Relaxed structures: P63/mmc InSe(0001) on P63mc CdS(10-10)

2 cells of InSe(0001) on 1 of CdS(10-10), with [11-20] along [1-210]; the film is strained by +3.1% and −3.0% in the plane and +0.0% along its normal. The learned potential PET-MAD placed the film on the substrate, for up to three pairs of terminations. DFT then relaxed up to 6 Å on each side of the interface, with the rest of the substrate held and the rest of the film rigid, and the same atoms of each slab alone.

The strained slab of P63/mmc InSe(0001) alone (12 In and 12 Se atoms), relaxed in r2SCAN+rVV10:
24
Lattice="4.1492 0 0 0 6.7608 0 0 0 35.84" pbc="T T F"
Se 0.017 0.154 6.797
Se 2.092 3.532 6.797
In 0.017 2.459 8.066
In 2.091 5.839 8.066
In 0.013 2.46 10.861
In 2.088 5.839 10.861
Se 0.013 0.151 12.124
Se 2.088 3.532 12.124
Se 0.012 2.471 15.253
Se 2.087 5.852 15.253
In 0.012 0.166 16.521
In 2.086 3.547 16.521
In 0.009 0.154 19.314
In 2.083 3.534 19.314
Se 0.009 2.459 20.578
Se 2.084 5.84 20.578
Se 0.013 0.139 23.716
Se 2.087 3.52 23.716
In 0.013 2.445 24.979
In 2.087 5.825 24.979
In 0.024 2.443 27.776
In 2.099 5.823 27.776
Se 0.024 0.137 29.043
Se 2.099 3.517 29.043
